Relaxed surfaces of NaHgInZn2Te5 (P212121)

Miller indices refer to the conventional cell with roughly a = 10.8 Å, b = 10.6 Å, c = 10.7 Å. A slab's termination, or an adsorbate's site, needn't be the most stable one. Unless it was free, the lattice is the bulk crystal's, which may come from another functional.

A (211) slab (20 Hg, 20 In, 20 Na, 100 Te and 40 Zn atoms), relaxed in r2SCAN+rVV10 with the first 46 atoms held:
200
Lattice="15.0483 0 0 -0.0492 18.519 0 0 0 36.6763" pbc="T T F"
Zn 8.717 10.865 15.942
Te 13.622 15.474 15.937
Te 7.48 8.48 16.018
Na 1.806 16.366 16.11
Te 0.447 1.095 16.181
In 6.875 14.791 16.238
Hg 1.138 7.488 16.549
Te 6.501 12.068 16.753
Te 9.504 15.529 16.809
In 4.423 4.668 16.857
Te 3.352 9.182 17.022
Zn 13.213 10.871 17.002
Te 4.911 16.585 17.141
In 2.414 11.813 17.325
Te 12.724 4.164 17.407
Zn 10.081 18.052 17.429
Zn 11.908 6.638 17.507
Te 1.795 4.972 17.739
Te 10.671 11.094 17.651
Zn 5.634 0.535 17.774
Te 13.886 8.422 17.862
Te 8.176 1.078 18.194
Na 9.492 4.042 18.308
Zn 14.439 14.775 18.311
Te 14.951 12.183 18.496
Hg 7.482 7.55 18.668
In 1.385 0.538 18.77
Te 6.388 4.949 18.846
Hg 10.161 13.595 18.81
Te 12.297 18.435 18.829
Zn 12.535 2.481 19.424
Zn 6.312 11.809 19.375
Te 3.897 1.529 19.496
Te 10.222 7.315 19.451
Hg 3.817 15.582 19.548
Na 7.514 16.584 19.542
Na 3.785 7.223 19.615
Te 3.819 12.774 19.579
Te 1.077 16.399 19.576
Te 12.461 14.539 20.116
Zn 1.217 4.751 20.328
Te 6.123 9.36 20.322
Te 15.029 2.366 20.403
Na 9.355 10.252 20.495
In 14.424 8.677 20.623
Te 7.947 13.5 20.566
Te 1.347 12.975 7.116
In 3.578 14.947 7.667
Te 6.571 5.728 7.949
Te 3.654 3.021 7.98
Te 9.441 9.36 7.993
In 6.839 8.376 8.187
Te 4.812 10.276 8.232
Hg 2.176 0.836 8.32
Te 12.065 16.29 8.5
Te 10.585 4.552 8.556
Te 1.269 16.885 8.68
Te 14.131 1.919 9.046
Te 14.995 5.98 8.965
Zn 13.001 4.279 9.149
Zn 9.861 11.566 9.264
Hg 10.324 7.082 9.394
Zn 5.555 12.412 9.497
Te 7.984 13.283 9.52
Na 9.181 16.363 9.515
In 2.251 4.586 9.73
In 1.281 12.716 9.75
Te 6.114 17.171 9.83
Zn 12.484 18.406 9.82
Te 12.242 12.144 10.002
Hg 7.63 0.871 10.399
Zn 14.674 8.1 10.397
Zn 6.326 5.584 10.547
Zn 12.373 14.783 10.524
Hg 3.575 9.389 10.621
Na 4.128 0.939 10.773
Te 3.768 13.693 10.814
Te 10.388 1.145 10.91
Te 3.849 6.567 10.901
Te 0.96 10.199 11.05
Na 7.559 10.159 11.167
Te 12.273 8.13 11.34
Zn 1.125 16.912 11.273
Te 6.257 3.104 11.506
Na 9.439 4.106 11.455
Te 14.913 14.537 11.482
Te 8.169 7.128 11.651
In 14.482 2.347 11.794
Te 2.065 3.186 12.341
Hg 8.679 13.755 12.257
In 11.973 10.735 12.421
Zn 5.786 16.966 12.408
Te 14.04 18.164 12.374
Te 12.526 4.148 12.743
Te 10.922 15.324 12.72
Te 5.07 10.221 12.967
Te 3.128 17.138 13.012
In 9.9 17.925 13.033
Zn 2.641 5.745 13.127
Zn 4.381 12.718 13.224
Zn 13.07 6.627 13.423
Te 9.377 11.185 13.391
Te 6.313 14.552 13.492
Te 0.586 7.191 13.803
Zn 6.971 2.388 13.9
Na 1.93 10.171 14.035
Hg 14.936 13.717 14.14
Te 7.352 18.288 14.122
In 8.853 6.675 14.321
Te 4.848 6.029 14.492
Te 13.875 11.087 14.459
Hg 2.75 0.821 14.574
Zn 5.002 8.608 15.04
Zn 13.756 17.917 15.025
Te 11.367 7.639 15.138
Te 2.62 13.43 15.065
Te 11.368 0.415 15.243
Hg 11.304 3.227 15.156
Te 8.595 4.033 15.217
Na 15.015 4.213 15.168
Na 11.3 13.327 15.246
Te 4.947 2.134 15.706
Hg 8.706 1.294 20.939
Te 14.057 5.958 21.141
Te 2.001 9.389 21.28
In 11.994 17.061 21.255
Te 10.877 3.072 21.372
Zn 5.714 4.793 21.373
Te 12.434 10.471 21.448
In 9.938 5.696 21.689
Te 5.171 16.588 21.8
Zn 4.377 0.524 21.917
Zn 2.666 11.907 21.856
Te 3.176 4.961 22.035
Te 6.368 2.315 22.139
Zn 13.117 12.906 22.138
Te 9.357 17.346 22.173
Te 0.626 13.419 22.506
Zn 6.966 8.717 22.699
Na 1.94 16.43 22.696
Te 7.441 6.109 22.873
Hg 0.04 1.343 23.048
Te 4.871 12.424 23.193
In 8.873 13.001 23.185
Hg 2.664 7.431 23.26
Te 13.876 17.289 23.34
Na 11.391 1.063 23.813
Zn 13.85 5.664 23.761
Te 11.378 6.769 23.87
Hg 11.434 9.619 23.928
Te 11.433 13.871 23.928
Zn 5.021 14.976 23.889
Te 2.745 1.172 23.956
Te 8.651 10.316 23.957
Na 0.132 10.409 24.191
Te 4.96 8.53 24.457
Te 13.674 3.188 24.633
Na 1.837 4.11 24.818
Zn 8.761 17.141 24.772
In 6.831 2.579 24.872
Te 7.512 14.775 24.916
Te 0.525 7.186 25.108
Hg 0.571 14.091 25.148
Te 9.453 3.435 25.309
Te 6.49 18.37 25.326
In 4.513 11.096 25.616
Te 3.136 15.462 25.724
Te 5.118 4.566 25.861
Zn 9.806 6.029 25.889
Zn 13.232 16.942 25.941
Te 12.711 10.323 26.264
In 2.323 18.098 26.279
Zn 11.821 13.077 26.42
Te 10.705 17.668 26.526
Zn 5.803 7.317 26.612
Te 1.927 11.483 26.602
Hg 10.941 1.845 27.124
Zn 14.454 2.568 27.058
Te 12.231 5.772 27.128
Na 9.153 10.381 27.143
Te 13.849 14.64 27.095
Te 8.251 7.369 27.422
Te 14.814 18.511 27.377
Hg 3.849 2.821 27.494
Zn 13.283 8.195 27.604
Hg 7.637 13.6 27.568
In 1.472 6.427 27.712
Zn 5.874 17.554 27.681
Na 7.639 4.475 27.812
Te 6.096 11.251 27.85
Zn 2.039 9.433 28.059
Na 4.189 13.713 28.207
Te 1.333 3.778 28.392
Te 3.917 7.632 28.439
Te 10.235 13.008 28.426
Te 3.865 0.346 28.597
Te 12.463 3.47 28.744
Na 9.55 15.921 28.869
Te 6.497 15.676 29.212
Te 0.083 8.248 29.384

A (311) slab (16 Hg, 16 In, 16 Na, 80 Te and 32 Zn atoms), relaxed in r2SCAN+rVV10 with the first 81 atoms held:
160
Lattice="15.0483 0 0 7.4503 25.0203 0 0 0 29.899" pbc="T T F"
Zn 12.486 12.572 11.691
Hg 7.432 17.694 11.836
Te 12.46 1.836 11.916
Zn 2.582 3.23 12.457
Te 14.901 22.286 12.479
Te 14.979 12.286 12.635
Te 10.172 17.325 12.565
Na 18.784 17.206 12.711
In 11.923 8.386 12.794
Zn 14.389 24.87 12.751
Zn 13.133 4.156 12.973
Hg 8.637 11.217 12.985
Zn 16.216 14.648 12.979
Hg 10.111 23.621 13.035
Te 5.176 7.794 13.247
Zn 21.311 21.764 13.278
Te 15.675 4.618 13.481
Te 18.818 22.677 13.649
Te 9.294 8.531 13.716
Te 10.851 12.802 13.747
Zn 4.359 10.211 13.779
Te 6.074 19.186 13.782
Te 4.797 3.362 13.902
In 8.884 3.985 13.953
Zn 5.665 14.468 14.024
Te 14.001 15.69 13.989
In 14.375 18.461 13.958
Hg 11.366 0.427 14.11
Na 16.992 7.516 14.112
Na 9.306 20.034 14.109
Te 8.626 1.227 14.281
Na 15.062 1.415 14.28
Te 6.337 11.906 14.441
In 9.914 15.339 14.507
Te 12.412 24.321 14.486
Te 17.003 19.088 14.65
Te 18.171 14.574 14.702
Te 7.897 23.219 14.748
Te 11.396 4.834 14.842
Te 13.887 8.314 14.801
Zn 4.987 5.784 14.937
Hg 14.981 10.906 15.081
Te 12.41 20.069 15.162
Te 7.402 15.498 15.725
Zn 17.581 21.463 15.703
Te 17.721 10.537 15.811
Te 7.48 5.498 15.881
In 4.423 1.599 16.039
Na 11.284 10.418 15.957
Zn 6.89 18.082 15.997
Hg 16.186 4.429 16.231
Zn 8.717 7.86 16.225
Zn 13.084 22.388 16.218
Hg 17.66 16.833 16.281
Te 12.724 1.006 16.493
Zn 13.811 14.976 16.524
Te 15.626 22.85 16.727
Te 11.318 15.889 16.895
Te 1.795 1.743 16.962
Zn 11.908 3.423 17.024
Te 3.352 6.014 16.993
Te 13.622 12.398 17.028
Te 19.796 21.594 17.148
Te 6.501 8.902 17.235
In 6.875 11.673 17.204
In 8.835 22.218 17.199
Zn 13.213 7.68 17.27
Na 9.492 0.728 17.358
Na 16.854 13.246 17.355
Hg 11.316 18.66 17.356
Te 8.576 19.459 17.527
Na 15.013 19.647 17.526
Te 13.886 5.118 17.687
Te 19.96 17.534 17.732
In 17.462 8.551 17.752
Te 10.671 7.786 17.948
Te 9.504 12.3 17.896
Te 6.388 1.526 18.047
Te 15.446 16.431 17.994
Te 11.347 23.066 18.088
Zn 19.986 24.016 18.183
Te 19.178 16.95 7.53
Te 7.023 3.951 7.687
Te 4.762 12.617 7.805
Te 13.278 21.837 8.128
In 7.052 6.578 8.283
Te 9.645 7.6 8.373
Hg 15.237 23.531 8.719
Te 5.011 8.347 8.769
Zn 20.307 18.654 8.95
Te 7.802 18.808 9.234
In 19.399 14.857 9.312
Te 17.739 24.343 9.294
Zn 5.512 10.878 9.508
Na 11.395 23.846 9.545
Zn 9.902 9.767 9.745
Zn 5.738 3.333 9.898
Te 12.354 14.389 9.872
Na 8.838 2.112 9.979
Te 3.367 4.307 10.181
Te 8.051 11.445 10.252
Hg 16.569 17.904 10.376
Te 18.453 19.854 10.448
Zn 8.463 20.987 10.36
Te 6.093 0.788 10.467
Te 16.744 15.19 10.484
Hg 10.04 5.794 10.641
Zn 13.327 21.231 10.622
Te 12.291 10.151 10.652
Na 9.356 14.392 10.666
Te 21.388 22.45 10.663
Hg 3.653 6.948 10.943
Te 16.017 7.924 11.04
Te 12.659 6.087 11.197
Na 7.304 8.345 11.161
Te 13.891 18.605 11.157
In 17.401 22.381 11.218
In 14.466 0.053 11.293
In 16.648 10.463 11.33
Te 2.039 0.817 11.358
Zn 12.403 16.384 11.384
Te 10.686 21.333 11.539
Te 7.684 4.816 11.569
Te 3.998 11.669 11.627
Te 6.266 15.134 11.555
Zn 9.052 14.974 18.049
Hg 7.332 4.166 18.295
Te 5.007 13.375 18.487
Zn 14.884 11.274 18.927
In 18.778 19.785 18.893
Te 14.907 8.722 19.025
Te 10.157 3.807 19.085
Na 3.551 3.62 19.173
Zn 1.728 0.411 19.288
Te 7.402 23.521 19.276
Hg 9.552 9.855 19.401
Hg 15.852 22.492 19.529
Zn 5.572 15.816 19.712
Zn 6.229 8.71 19.828
Te 12.571 19.047 19.841
Hg 3.638 11.525 19.934
Zn 12.466 21.559 19.899
Zn 5.162 0.319 20.113
In 16.834 15.286 20.107
Te 18.243 24.178 20.194
Te 5.979 5.706 20.297
Te 3.675 8.866 20.348
Te 8.098 15.784 20.292
Na 9.583 18.484 20.325
Na 9.028 6.661 20.419
Te 16.601 19.864 20.377
In 9.659 1.583 20.621
Na 7.667 12.71 20.622
Te 16.145 12.645 20.734
Te 3.106 1.366 21.198
Te 13.79 23.3 21.24
Zn 6.928 3.782 21.497
Te 7.913 9.63 21.558
Te 18.862 16.188 21.589
Te 7.845 1.817 22.632
